Relaxed point defects in SbS4K3 (Cmc21)

Each is one defect in a periodic cell, named by the atoms that it adds and removes. Nearby atoms may have rearranged, and its site needn't be the most stable one. Unless it was free, the lattice is the bulk crystal's, which may come from another functional.

One S vacancy (K18S23Sb6, charge +2), relaxed in r2SCAN+rVV10:
47
Lattice="5.295 5.6124 -7.6408 -5.295 5.6124 7.6408 10.59 0 7.6408" pbc="T T T"
K 8.358 5.195 -3.79
S 5.445 4.816 -2.625
S 1.881 2.943 -1.397
S 3.384 8.61 -1.254
K 2.201 5.807 -0.297
K 5.118 3.207 0.093
K 8.155 5.919 0.06
K 12.913 6.031 0.11
Sb 4.233 8.389 0.876
S -0.002 0.778 1.173
S 5.115 6.3 1.347
S 0.038 4.59 1.58
S 10.554 4.632 1.683
S 1.913 8.328 2.025
S 8.723 8.26 2.395
S 7.056 2.533 2.514
S 3.234 2.522 2.658
K 2.593 5.483 3.408
K -2.375 5.394 3.679
K 8.197 5.196 3.808
K 12.957 5.24 3.779
Sb 10.628 8.378 3.79
K 0.045 2.331 3.861
K 10.465 2.283 3.87
Sb 5.192 2.729 3.945
Sb 0.113 8.403 3.867
K 5.734 7.817 4.081
S 5.188 4.81 5.062
S 0.238 6.576 5.308
S 10.523 6.626 5.351
S 5.2 1.051 5.59
S 8.649 3.023 6.325
S 3.508 8.623 6.3
S 7.348 8.769 6.479
K 10.413 9.053 7.488
K 2.547 5.889 7.602
K -2.436 5.968 7.587
K 8.302 5.972 7.568
Sb 10.572 2.826 7.658
Sb 5.375 8.52 7.733
K 5.631 3.387 7.771
S 5.416 6.434 8.818
S 0.043 4.622 9.34
S 8.882 8.255 10.096
S 7.354 2.558 10.25
K 2.372 5.335 11.61
S 5.353 4.865 12.489

One S vacancy (K18S23Sb6, charge -2), relaxed in r2SCAN+rVV10:
47
Lattice="5.295 5.6124 -7.6408 -5.295 5.6124 7.6408 10.59 0 7.6408" pbc="T T T"
K 8.346 5.156 -3.759
S 5.361 4.87 -2.753
S 3.286 8.617 -1.38
S 1.973 3.239 -1.153
K 13.191 5.951 -0.083
K 5.039 3.354 0.002
K 2.141 6.029 0.04
K 8.209 5.957 -0.004
Sb 5.201 8.446 -0.04
Sb -0.024 2.703 0.149
S 5.19 6.378 1.099
S 10.634 4.623 1.582
S -0.053 4.681 1.711
S 7.114 2.568 2.386
S 12.653 7.917 2.439
S 8.691 8.113 2.362
S 1.893 8.232 2.486
S 3.301 2.451 2.55
K -0.19 2.271 3.705
K 2.288 5.254 3.722
Sb 5.266 2.671 3.832
K 8.25 5.241 3.804
K -2.601 5.267 3.81
K 5.557 7.908 3.797
Sb -0.024 8.368 3.837
Sb 10.665 8.444 3.828
K 12.877 5.25 3.988
K 10.708 2.441 4.075
S 5.22 4.763 4.92
S 5.398 0.925 5.412
S -0.028 6.638 5.433
S 10.516 6.574 5.382
S 1.781 2.96 6.189
S 3.475 8.537 6.307
S 8.666 3.218 6.354
S 7.265 8.581 6.376
K -2.578 5.96 7.495
K 2.408 5.825 7.605
K 10.533 8.777 7.594
K 5.564 3.267 7.704
K 8.325 5.941 7.691
Sb 5.351 8.433 7.728
S 5.318 6.374 8.912
S -0.055 4.599 9.161
S 8.639 8.274 10.151
K 2.813 5.381 11.535
S 5.326 5.618 13.551

One S vacancy (K18S23Sb6, charge +1, atomic moments summing to 0.7 μB), loosely relaxed in r2SCAN+rVV10:
47
Lattice="5.295 5.6124 -7.6408 -5.295 5.6124 7.6408 10.59 0 7.6408" pbc="T T T"
K 8.323 5.186 -3.806
S 5.307 4.866 -2.582
S 1.889 2.943 -1.381
S 3.515 8.629 -1.402
K 2.305 5.814 -0.316
Sb -0.006 2.839 0.021
K 8.128 5.925 0.009
K 5.13 3.233 0.089
K 12.931 6.001 0.074
Sb 4.258 8.383 0.792
S -0.002 0.777 1.153
S 5.22 6.288 1.258
S 0.056 4.608 1.576
S 10.534 4.636 1.648
S 2.146 8.325 2.129
S 8.73 8.242 2.433
S 7.078 2.556 2.529
S 3.243 2.541 2.657
K 2.554 5.515 3.454
K 8.182 5.232 3.808
K -2.34 5.337 3.792
K 12.958 5.263 3.773
Sb 10.62 8.377 3.84
K 0.118 2.296 3.855
K 10.545 2.277 3.856
Sb 5.204 2.748 3.938
Sb 0.045 8.412 3.877
K 5.635 7.84 4.004
S 5.177 4.82 5.073
S 0.115 6.583 5.398
S 10.53 6.609 5.39
S 5.202 1.056 5.575
S 8.663 3.035 6.319
S 3.482 8.634 6.28
S 7.32 8.732 6.434
K 2.469 5.907 7.536
K -2.392 5.952 7.587
K 8.279 5.984 7.641
K 10.489 8.971 7.626
Sb 5.349 8.515 7.703
K 5.599 3.378 7.777
S 5.339 6.425 8.789
S 0.116 4.622 9.272
S 7.319 2.574 10.247
S 8.712 8.215 10.162
K 2.363 5.326 11.556
S 5.321 4.845 12.58

One K vacancy (K17S24Sb6, charge -1), relaxed in r2SCAN+rVV10:
47
Lattice="5.295 5.6124 -7.6408 -5.295 5.6124 7.6408 10.59 0 7.6408" pbc="T T T"
K 7.965 5.513 -3.945
S 5.299 4.762 -2.593
S 3.361 8.606 -1.261
S 1.943 3.029 -1.24
K 12.97 5.961 -0.059
K 2.448 5.891 0.01
K 8.246 5.975 0.004
Sb 5.299 8.475 0.045
Sb 0.012 2.861 0.094
K 5.464 3.335 0.076
K 0.054 8.912 0.108
S 5.345 6.398 1.168
S -0.013 0.823 1.28
S -0.02 4.707 1.536
S 10.645 4.631 1.647
S 3.509 2.625 2.358
S 7.311 2.565 2.561
S 1.921 8.114 2.615
S 8.58 8.192 2.559
K 13.225 5.549 3.716
Sb 5.332 2.757 3.816
K 2.128 4.983 3.846
K 8.249 5.271 3.835
Sb 10.554 8.369 3.822
K 10.794 2.283 3.896
K -2.148 4.962 3.854
K 5.108 7.905 3.871
Sb -0.006 8.304 3.951
S 5.27 4.838 4.923
S 5.236 1.006 5.392
S 10.653 6.62 5.399
S -0.012 6.576 5.55
S 8.732 2.995 6.297
S 7.163 8.638 6.311
S 1.938 3.048 6.378
S 3.347 8.698 6.381
K 5.09 3.358 7.637
K -2.399 5.936 7.614
K 8.171 5.92 7.604
K 2.337 5.966 7.658
Sb 5.274 8.501 7.706
S 5.269 6.411 8.795
S -0.032 4.608 9.284
S 7.055 2.633 9.962
S 8.676 8.136 10.225
K 2.354 5.279 11.482
S 5.333 4.815 12.615

One interstitial S atom (K18S25Sb6, charge -2), loosely relaxed in r2SCAN+rVV10:
49
Lattice="5.295 5.6124 -7.6408 -5.295 5.6124 7.6408 10.59 0 7.6408" pbc="T T T"
K 8.398 5.447 -3.692
S 5.311 4.926 -2.779
S 1.91 2.967 -1.324
S 3.273 8.512 -1.342
K 5.54 3.394 -0.17
K 2.4 5.821 -0.034
K 0.08 8.883 -0.027
K 8.232 5.986 0.054
K 12.822 6.028 0.067
Sb 5.13 8.324 0.243
S -0.064 0.803 1.146
S 5.24 6.054 1.252
S -0.138 4.671 1.488
S 10.558 4.573 1.72
S 5.974 1.482 2.022
S 7.935 2.12 2.165
S 1.985 8.398 2.435
S 8.519 8.171 2.597
S 3.056 2.731 2.833
K 7.93 5.076 3.613
K 2.386 5.524 3.644
K -2.427 5.292 3.741
K 12.968 5.327 3.792
K 5.356 7.941 3.833
Sb 0.035 8.462 3.759
K 10.634 2.228 3.893
K 0.041 2.405 3.9
Sb 10.484 8.305 3.861
Sb 5.149 3.131 4.072
S -0.006 6.684 5.315
S 4.933 5.248 5.391
S 10.5 6.494 5.359
S 5.212 1.284 5.695
S 8.659 2.936 6.226
S 3.456 8.732 6.29
S 1.723 2.872 6.435
S 7.223 8.769 6.396
K 2.53 5.829 7.329
K 8.125 5.891 7.299
Sb 10.542 2.85 7.632
Sb 5.305 8.467 7.73
K 5.062 3.461 7.826
K -2.274 6.001 7.812
S 5.588 6.417 8.848
S 0.273 4.939 9.31
S 8.721 8.251 10.05
S 7.081 2.579 10.109
K 2.254 5.359 11.735
S 5.255 4.774 12.6

One interstitial S atom (K18S25Sb6, charge -1, atomic moments summing to 0.6 μB), loosely relaxed in r2SCAN+rVV10:
49
Lattice="5.295 5.6124 -7.6408 -5.295 5.6124 7.6408 10.59 0 7.6408" pbc="T T T"
K 8.229 5.249 -3.745
S 5.253 4.839 -2.664
S 1.885 3.038 -1.277
S 3.32 8.646 -1.33
K 12.966 5.958 -0.21
K 5.028 3.354 0.047
K 2.258 5.995 -0.033
K 8.161 5.805 0.108
Sb 5.212 8.392 0.051
S -0.095 0.795 1.149
S 5.141 6.327 1.196
S 10.794 4.732 1.545
S -0.071 4.625 1.625
S 5.272 10.133 1.616
S 6.733 1.799 2.008
S 8.189 3.262 2.079
S 8.649 8.196 2.53
S 1.827 8.258 2.454
S 3.133 2.535 2.641
K 2.333 5.352 3.678
K 10.623 2.352 3.84
K -2.42 5.305 3.834
K 12.958 5.34 3.774
K 0.014 2.296 3.876
Sb 5.161 2.807 3.908
K 5.319 7.865 3.883
Sb -0.049 8.376 3.864
Sb 10.561 8.395 3.875
K 8.002 5.487 4.107
S 5.027 4.959 5.165
S -0.02 6.618 5.43
S 5.182 1.03 5.529
S 10.584 6.651 5.462
S 3.439 8.623 6.22
S 8.658 3.075 6.293
S 1.838 2.857 6.36
S 7.194 8.591 6.356
K 2.55 5.777 7.331
Sb 10.539 2.875 7.688
K 5.263 3.281 7.725
K -2.404 5.932 7.734
K 8.182 5.946 7.659
Sb 5.239 8.486 7.734
K 10.428 8.97 7.694
S 5.361 6.378 8.813
S 7.182 2.622 10.166
S 8.611 8.196 10.179
K 2.27 5.187 11.55
S 5.255 4.863 12.634

One interstitial K atom (K19S24Sb6, charge +1), relaxed in r2SCAN+rVV10:
49
Lattice="5.295 5.6124 -7.6408 -5.295 5.6124 7.6408 10.59 0 7.6408" pbc="T T T"
S 5.401 4.796 -2.779
S 1.792 3.004 -1.371
S 3.154 8.677 -1.082
K 5.737 3.284 -0.136
K 2.426 5.79 0.023
K 8.243 5.979 -0.02
K -0.015 8.997 0.033
K 13.012 5.88 0.094
Sb 5.171 8.47 0.085
S 5.307 6.37 1.121
S 0.012 0.862 1.313
S -0.015 4.646 1.627
S 10.585 4.59 1.617
S 3.673 3.064 2.091
S 1.771 8.011 2.359
S 7.376 2.539 2.514
S 8.627 8.217 2.477
Sb 5.383 2.883 3.689
K 1.972 1.367 3.754
K 8.338 5.233 3.812
Sb -0.083 8.314 3.757
K 10.429 2.303 3.902
K -0.754 2.672 3.927
K 12.932 5.296 3.874
K 2.418 5.374 3.909
K 5.689 7.721 3.851
Sb 10.508 8.401 3.883
K 3.313 9.975 3.948
S 5.409 4.84 4.984
S 4.997 1.085 5.187
S -0.123 6.576 5.343
S 10.581 6.656 5.454
S 1.71 3.079 6.257
S 8.586 2.98 6.397
S 3.464 8.374 6.422
S 7.25 8.679 6.371
K 5.354 3.255 7.63
K 8.276 5.95 7.55
K -2.335 6.067 7.626
Sb 10.536 2.877 7.715
K 2.502 5.74 7.795
Sb 5.387 8.386 7.766
S 5.449 6.318 8.887
S 0.01 4.608 9.297
S 7.102 2.619 10.14
S 8.587 8.33 10.061
K 7.925 5.531 11.267
K 2.272 5.298 11.559
S 5.189 4.865 12.63

One interstitial Sb atom (K18S24Sb7, charge +3), relaxed in r2SCAN+rVV10:
49
Lattice="5.295 5.6124 -7.6408 -5.295 5.6124 7.6408 10.59 0 7.6408" pbc="T T T"
K 8.206 5.108 -3.691
S 5.251 4.96 -3.074
S 3.393 8.606 -1.378
S 2.03 3.125 -1.166
K 5.217 4.038 -0.356
Sb 5.306 8.422 -0.127
Sb 0.008 2.908 0.031
K 2.206 6.095 0.025
K 12.986 5.928 0.204
K 8.325 6.08 0.197
S 0.022 0.841 1.132
S 5.309 6.601 1.314
S -0.035 4.645 1.609
S 10.533 4.61 1.796
S 1.903 8.17 2.434
S 3.506 2.335 2.539
S 7.004 2.429 2.504
S 8.786 8.289 2.525
K -2.329 5.272 3.653
K 2.249 5.299 3.688
Sb -0.052 8.382 3.721
K -0.171 2.307 3.758
K 12.833 5.199 3.919
K 8.242 5.363 3.879
Sb 10.676 8.363 3.929
K 10.834 2.264 3.98
K 5.187 7.945 4.095
Sb 5.265 2.673 4.193
S 5.232 4.811 5.043
S 0.001 6.741 5.444
S 10.545 6.651 5.523
S 5.328 0.871 5.605
S 1.905 2.921 6.178
S 8.703 3.024 6.257
S 7.104 8.715 6.411
S 3.255 8.639 6.58
K -2.856 5.744 7.096
K 2.879 5.62 7.277
K 8.214 5.997 7.611
K 10.359 8.967 7.719
Sb 5.252 8.505 7.847
K 5.649 3.333 7.865
Sb -0.017 6.895 8.697
S 5.327 6.403 8.916
S 0.129 4.566 9.392
S 8.573 8.15 10.124
S 7.328 2.477 10.29
K 2.587 5.284 11.655
S 5.455 4.833 12.678

One interstitial Sb atom (K18S24Sb7, charge +2, atomic moments summing to 0.6 μB), loosely relaxed in r2SCAN+rVV10:
49
Lattice="5.295 5.6124 -7.6408 -5.295 5.6124 7.6408 10.59 0 7.6408" pbc="T T T"
K 8.232 5.12 -3.571
S 5.223 4.952 -3.186
S 3.423 8.484 -1.508
S 2.079 3.094 -1.241
K 5.439 3.94 -0.51
Sb 5.359 8.399 -0.177
Sb 0.074 2.896 -0.023
K 2.312 6.045 -0.012
K 13.066 5.869 0.229
K 8.32 6.087 0.208
S 0.143 0.828 1.072
S 5.315 6.452 1.205
Sb 5.076 1.468 1.355
S 0.002 4.647 1.544
S 10.528 4.577 1.758
S 1.933 8.19 2.38
S 8.736 8.288 2.579
S 6.884 2.608 2.685
S 3.338 2.427 2.925
K -2.301 5.242 3.622
K -0.112 2.307 3.693
K 2.3 5.35 3.691
Sb -0.039 8.364 3.651
K 10.831 2.248 3.94
K 12.819 5.182 3.903
K 8.193 5.363 3.864
K 5.182 7.934 3.941
Sb 10.66 8.35 3.942
Sb 5.19 2.784 4.44
S 5.242 4.933 5.276
S 0.002 6.736 5.364
S 10.53 6.62 5.517
S 5.401 0.929 5.78
S 1.978 2.801 6.013
S 8.739 2.977 6.247
S 7.073 8.677 6.35
S 3.246 8.605 6.519
K -2.695 5.68 7.036
K 2.633 5.6 7.339
K 8.166 5.956 7.578
K 10.481 8.94 7.675
Sb 5.227 8.479 7.793
K 5.549 3.345 7.96
S 5.24 6.395 8.892
S 0.044 4.834 9.565
S 8.594 8.134 10.024
S 7.298 2.457 10.274
K 2.534 5.36 11.648
S 5.449 4.837 12.655

S in place of one K atom (K17S25Sb6, charge +1), relaxed in r2SCAN+rVV10:
48
Lattice="5.295 5.6124 -7.6408 -5.295 5.6124 7.6408 10.59 0 7.6408" pbc="T T T"
S 5.274 6.209 -6.262
K 8.043 5.427 -4.177
S 5.141 4.779 -2.497
S 3.352 8.61 -1.355
S 1.947 2.768 -1.311
S 3.608 1.735 -0.545
K 2.509 5.794 -0.073
K 12.958 5.788 -0.091
K 8.255 6.052 -0.074
K 0.448 8.991 0.013
Sb 5.221 8.596 0.051
Sb -0.036 2.622 0.267
K 5.848 3.604 0.327
S 5.3 6.519 1.169
S 10.56 4.546 1.582
S 0.119 4.494 1.654
S 3.518 2.778 2.497
S 8.604 8.12 2.504
S 7.374 2.471 2.731
S 1.842 8.015 2.769
K 12.95 5.353 3.644
K 10.5 2.201 3.809
K 8.261 5.283 3.791
Sb 10.524 8.31 3.838
Sb 5.371 2.753 3.938
K 5.2 7.939 3.882
Sb -0.149 8.429 3.888
K 0.003 2.28 3.996
K 2.456 5.245 4.027
S 5.435 4.831 5.046
S 5.191 0.956 5.437
S 10.64 6.569 5.435
S -0.652 6.527 5.532
S 7.145 8.555 6.285
S 8.84 2.9 6.377
S 1.877 3.171 6.371
S 3.305 8.557 6.354
K 8.29 5.912 7.542
K 5.186 3.303 7.695
Sb 5.26 8.392 7.664
K 2.365 5.928 7.862
S 5.357 6.319 8.789
S -0.135 4.714 9.256
S 7.109 2.539 10.059
S 8.657 8.224 10.058
K 7.93 5.238 11.21
K 2.217 5.128 11.493
S 5.165 4.773 12.587

S in place of one K atom (K17S25Sb6, charge +3), loosely relaxed in r2SCAN+rVV10:
48
Lattice="5.295 5.6124 -7.6408 -5.295 5.6124 7.6408 10.59 0 7.6408" pbc="T T T"
S 5.288 6.121 -6.196
K 8.13 5.344 -3.9
S 5.31 4.767 -2.584
S 3.637 8.401 -2.251
S 1.85 3.057 -0.908
Sb 5.31 8.361 -0.333
K 8.262 5.826 -0.066
K 12.904 5.9 0.048
K 5.282 3.162 0.067
K 2.276 5.975 0.065
Sb -0.011 2.528 0.359
S 5.298 6.41 0.888
S 10.577 4.621 1.632
S 1.82 8.224 2.366
S 8.767 8.278 2.527
S 7.197 2.612 2.571
S 3.372 2.735 2.616
S 0.027 4.032 2.613
K 5.439 7.993 3.741
K 8.273 5.341 3.811
K 13.048 5.354 3.805
K 2.62 5.619 3.918
Sb -0.038 8.367 3.854
K 10.54 2.432 3.998
S -0.018 2.505 3.987
Sb 5.317 2.849 3.959
Sb 10.613 8.432 3.976
S 5.397 4.91 5.108
S 1.64 2.748 5.342
S -0.034 6.54 5.366
S 5.241 1.081 5.502
S 10.643 6.642 5.514
S 3.466 8.611 6.246
S 7.222 8.688 6.305
S 8.724 3.09 6.74
K -2.566 5.728 7.398
K 2.527 6.009 7.597
K 8.175 6.054 7.602
Sb 5.326 8.482 7.69
K 10.23 8.921 7.723
K 5.546 3.37 7.823
S 0.028 4.544 8.748
S 5.341 6.448 8.9
S 8.589 8.247 10.207
S 7.307 2.651 10.342
K 7.973 5.526 11.34
K 2.398 5.358 11.52
S 5.323 4.878 12.776

S in place of one K atom (K17S25Sb6, charge -1), loosely relaxed in r2SCAN+rVV10:
48
Lattice="5.295 5.6124 -7.6408 -5.295 5.6124 7.6408 10.59 0 7.6408" pbc="T T T"
K 2.735 5.686 -3.93
K 7.819 5.684 -3.772
S 5.213 4.661 -2.449
S 1.996 3.018 -1.3
S 3.359 8.573 -1.136
K 2.716 5.762 -0.045
K 12.971 5.991 -0.044
K 5.614 3.249 0.134
K 8.302 6.018 0.066
K 0.091 8.535 0.119
Sb 5.324 8.473 0.131
S -0.023 5.066 1.269
S 5.442 6.402 1.267
S -0.029 1.204 1.525
S 10.677 4.645 1.682
S 3.594 2.617 2.323
S 7.366 2.544 2.628
S 8.545 8.251 2.592
S 1.909 8.173 2.711
S -0.014 2.052 3.369
Sb 5.365 2.775 3.839
K -1.991 4.736 3.809
K 1.976 4.813 3.783
K 8.21 5.315 3.76
Sb 10.545 8.375 3.812
K 10.9 2.25 3.852
K 5.019 7.955 3.923
Sb -0.039 8.256 4.024
S 5.257 4.864 4.923
S 10.671 6.551 5.292
S 5.245 1.038 5.43
S -0.047 6.476 5.569
S 8.767 2.991 6.153
S 7.137 8.648 6.331
S 1.935 3.044 6.425
S 3.32 8.759 6.435
K 7.947 5.832 7.467
Sb 10.618 3.146 7.589
K 4.95 3.404 7.626
K 2.31 5.966 7.647
K -2.426 5.905 7.663
Sb 5.255 8.527 7.737
S 5.199 6.422 8.798
S -0.032 4.631 9.335
S 6.961 2.68 9.85
S 8.683 8.132 10.241
K 2.379 5.298 11.547
S 5.387 4.767 12.712

S in place of one K atom (K17S25Sb6, charge -3), relaxed in r2SCAN+rVV10:
48
Lattice="5.295 5.6124 -7.6408 -5.295 5.6124 7.6408 10.59 0 7.6408" pbc="T T T"
K 7.933 5.391 -4.081
S 5.186 5.452 -2.614
S 6.059 7.324 -2.374
S 1.972 3.056 -1.342
S 3.185 8.718 -0.982
K 8.237 6.223 -0.264
K 5.412 3.556 -0.153
K 13.029 5.907 -0.194
Sb 5.429 8.483 -0.12
Sb 0.038 2.864 -0.003
K 2.561 5.906 0.079
K 0.115 8.83 0.188
S -0.008 0.816 1.163
S 5.5 6.442 1.167
S -0.012 4.695 1.439
S 10.607 4.693 1.504
S 5.183 10.143 1.695
S 3.59 2.694 2.276
S 8.714 8.2 2.508
S 7.364 2.662 2.575
S 1.741 7.914 2.703
K 13.058 5.25 3.655
K 8.21 5.384 3.705
K 10.835 2.171 3.781
Sb 5.366 2.82 3.785
K 4.832 7.847 3.778
K -1.983 4.673 3.928
Sb 10.61 8.309 3.856
K 2 4.771 4.007
Sb -0.262 8.233 4.025
S 5.331 4.871 4.924
S 5.298 1.037 5.317
S 10.634 6.554 5.431
S -0.114 6.385 5.59
S 7.042 8.621 6.14
S 8.76 2.99 6.192
S 3.241 8.866 6.292
S 2.36 3.647 6.945
K 8.11 5.924 7.547
Sb 5.181 8.557 7.576
K 5.29 3.403 7.666
K -2.343 6.001 7.66
K 2.013 6.386 7.808
S 5.099 6.465 8.637
S 7.137 2.481 10.025
S 8.522 7.778 10.067
K 2.306 5.221 11.3
S 5.333 4.771 12.621

S in place of one K atom (K17S25Sb6, charge +2, atomic moments summing to 0.6 μB), loosely relaxed in r2SCAN+rVV10:
48
Lattice="5.295 5.6124 -7.6408 -5.295 5.6124 7.6408 10.59 0 7.6408" pbc="T T T"
S 5.301 6.12 -6.193
K 8.021 5.528 -3.981
S 5.342 4.741 -2.563
S 3.059 8.5 -1.392
S 1.88 2.971 -0.985
Sb 5.055 8.38 -0.208
K 8.258 5.87 -0.138
K 12.955 5.864 -0.026
K 5.474 3.153 0.054
K 2.31 5.834 0.117
Sb 0.019 2.529 0.33
S 5.34 6.401 0.962
S 10.602 4.644 1.59
S 1.904 8.225 2.445
S 8.706 8.287 2.442
S 3.508 2.807 2.456
S 0.084 4.045 2.483
S 7.321 2.616 2.588
K 8.239 5.403 3.705
K 13.17 5.481 3.762
K 5.4 8.031 3.753
S -0.231 2.658 3.942
Sb 5.373 2.855 3.883
K -2.524 5.404 3.893
K 2.642 5.535 3.881
Sb 0.031 8.324 3.903
Sb 10.562 8.423 3.898
K 10.568 2.452 3.978
S 5.431 4.902 5.073
S 1.303 2.775 5.312
S 5.229 1.071 5.413
S 0.061 6.505 5.414
S 10.584 6.6 5.41
S 3.455 8.601 6.258
S 7.236 8.648 6.308
S 8.747 3.06 6.703
K -2.442 5.805 7.571
K 2.593 5.918 7.563
K 8.2 6.013 7.629
Sb 5.33 8.477 7.682
K 10.444 8.876 7.688
K 5.519 3.335 7.752
S 0.116 4.564 8.861
S 5.364 6.45 8.893
S 7.215 2.7 10.229
S 8.675 8.189 10.227
K 2.354 5.328 11.444
S 5.21 4.874 12.703

S in place of one K atom (K17S25Sb6, charge -2, atomic moments summing to 0.7 μB), relaxed in r2SCAN+rVV10:
48
Lattice="5.295 5.6124 -7.6408 -5.295 5.6124 7.6408 10.59 0 7.6408" pbc="T T T"
S 5.292 6.328 -5.897
K 2.742 5.604 -3.929
K 7.829 5.605 -3.886
S 5.276 4.649 -2.45
S 1.981 3.085 -1.345
S 3.332 8.648 -1.113
K 2.687 5.783 -0.127
Sb -0.003 3.056 0.023
K 8.247 6.023 0.015
K 13.065 6.047 -0.04
K 5.537 3.229 0.117
Sb 5.3 8.513 0.138
K 0.123 8.583 0.199
S 0.001 5.167 1.209
S 5.409 6.431 1.256
S 10.676 4.693 1.657
S 3.567 2.616 2.323
S 7.336 2.575 2.579
S 8.551 8.281 2.588
S 1.941 8.094 2.771
S -0.007 1.91 3.412
K 1.909 4.778 3.732
Sb 5.347 2.777 3.819
K -1.898 4.698 3.755
K 8.221 5.314 3.774
Sb 10.555 8.394 3.817
K 10.876 2.288 3.894
K 5.023 7.96 3.924
Sb -0.029 8.231 4.049
S 5.219 4.871 4.895
S 10.671 6.596 5.314
S 5.225 1.033 5.404
S -0.038 6.45 5.6
S 8.707 3.079 6.103
S 7.139 8.687 6.325
S 3.324 8.76 6.437
S 1.929 3.1 6.459
K 7.999 5.86 7.449
K 5.008 3.396 7.603
K -2.49 5.988 7.621
K 2.326 5.988 7.657
Sb 5.263 8.554 7.738
S 5.229 6.45 8.805
S -0.041 4.667 9.35
S 6.972 2.676 9.861
S 8.679 8.11 10.287
K 2.406 5.355 11.552
S 5.402 4.791 12.705

K in place of one S atom (K19S23Sb6, charge +1), loosely relaxed in r2SCAN+rVV10:
48
Lattice="5.295 5.6124 -7.6408 -5.295 5.6124 7.6408 10.59 0 7.6408" pbc="T T T"
K 8.293 5.172 -3.814
S 5.308 4.832 -2.603
S 1.927 2.982 -1.298
S 3.327 8.655 -1.237
K 2.235 6.011 -0.156
K 12.956 5.943 0.032
Sb 0.017 2.841 0.062
K 4.932 3.294 0.07
Sb 5.306 8.331 0.081
K 7.945 5.58 0.31
S 0.001 0.761 1.153
S 5.004 6.268 1.32
S 10.579 4.581 1.639
S 0.038 4.56 1.672
S 5.281 10.149 1.683
S 8.741 8.205 2.317
S 1.824 8.383 2.352
S 7.165 2.672 2.504
S 3.252 2.575 2.74
K 2.571 5.622 3.345
K -0.339 2.203 3.841
Sb 0.023 8.394 3.847
Sb 10.584 8.352 3.801
K 10.593 2.252 3.873
Sb 5.3 2.78 3.891
K 12.884 5.189 3.871
K -2.343 5.286 3.928
K 8.147 5.341 3.916
K 5.407 7.905 3.884
S 5.182 4.835 5.07
S 0.169 6.587 5.384
S 10.498 6.633 5.399
S 5.199 1.105 5.564
K 2.707 3.105 5.881
S 8.698 3.063 6.339
S 3.446 8.633 6.285
S 7.271 8.659 6.348
K 10.489 9.001 7.621
K -2.37 5.845 7.708
K 8.318 6.026 7.747
Sb 5.337 8.473 7.671
K 5.773 3.407 7.782
K 2.26 6.177 7.802
S 5.286 6.389 8.768
S 8.653 8.176 10.213
S 7.303 2.511 10.251
K 2.295 5.248 11.47
S 5.243 4.824 12.519

K in place of one S atom (K19S23Sb6, charge -1), loosely relaxed in r2SCAN+rVV10:
48
Lattice="5.295 5.6124 -7.6408 -5.295 5.6124 7.6408 10.59 0 7.6408" pbc="T T T"
K 4.954 5.491 -5.963
K 8.385 5.168 -3.694
S 5.338 4.907 -2.785
S 3.354 8.682 -1.339
S 1.997 3.248 -1.175
K 12.951 6.055 -0.254
K 2.264 6.067 -0.066
K 5.095 3.366 0.001
K 8.226 5.944 -0.025
Sb 5.262 8.459 0.01
Sb -0.018 2.904 0.157
S 5.222 6.38 1.133
S 10.605 4.601 1.599
S -0.051 4.955 1.619
S 8.796 8.137 2.321
S 7.074 2.54 2.389
S 12.783 7.812 2.426
S 1.838 8.413 2.4
S 3.244 2.495 2.555
K 2.419 5.439 3.606
K 8.15 5.239 3.689
K -0.063 2.625 3.787
Sb 5.226 2.706 3.825
K 5.563 7.919 3.825
Sb -0.023 8.364 3.839
Sb 10.762 8.358 3.774
K 12.837 5.143 3.997
K 10.669 2.38 4.099
S 5.215 4.795 4.919
S 10.486 6.445 5.222
S 5.357 0.972 5.402
S 0.012 6.619 5.387
S 1.852 2.976 6.257
S 8.673 3.28 6.326
S 3.44 8.524 6.308
S 7.225 8.638 6.371
K -2.424 6.022 7.497
K 10.526 8.453 7.451
K 2.448 5.805 7.624
K 8.219 5.994 7.594
K 5.601 3.329 7.697
Sb 5.318 8.439 7.732
S 5.318 6.381 8.925
S -0.009 4.603 9.221
S 8.655 8.299 10.121
K 7.883 5.301 11.433
K 2.849 5.335 11.535
S 5.298 5.584 13.844

K in place of one S atom (K19S23Sb6, charge -3), loosely relaxed in r2SCAN+rVV10:
48
Lattice="5.295 5.6124 -7.6408 -5.295 5.6124 7.6408 10.59 0 7.6408" pbc="T T T"
K 8.215 5.296 -3.647
S 5.272 5.351 -2.49
S 1.884 2.752 -1.495
S 10.035 6.695 -1.543
S 3.028 8.736 -1.032
K 2.549 5.803 -0.498
K 12.776 6.028 -0.1
Sb 5.214 8.438 -0.037
K 5.091 3.446 0.052
K 7.891 5.534 0.233
K 0.042 8.915 0.263
S -0.141 0.818 1.18
S 5.033 6.392 1.284
S 0.145 4.621 1.397
S 10.671 4.588 1.665
S 5.326 10.122 1.74
S 7.401 2.932 2.04
S 8.678 8.278 2.464
S 3.417 2.53 2.582
S -1.817 8.039 2.679
S 1.845 8.393 2.704
K 2.688 5.539 3.185
K 13.135 5.205 3.626
K 10.422 2.26 3.744
K 8.129 5.319 3.795
Sb 5.561 2.501 3.856
K -0.379 2.585 3.882
K 5.369 7.842 3.883
Sb 10.535 8.404 3.901
K -2.439 5.419 4.238
Sb 0.052 8.256 4.303
S 5.288 4.728 4.937
S 0.438 5.535 5.325
S 10.551 6.58 5.384
K 2.586 3.161 5.54
S 3.474 8.548 6.203
S 8.646 3.073 6.254
S 7.258 8.687 6.375
Sb 10.594 2.805 7.577
K 5.576 3.454 7.744
K 2.261 6.117 7.75
Sb 5.289 8.501 7.672
K 8.297 6.051 7.755
K -2.291 5.919 7.953
S 5.332 6.387 8.733
S 7.224 2.705 10.269
K 2.157 5.306 11.531
S 5.107 4.831 12.71
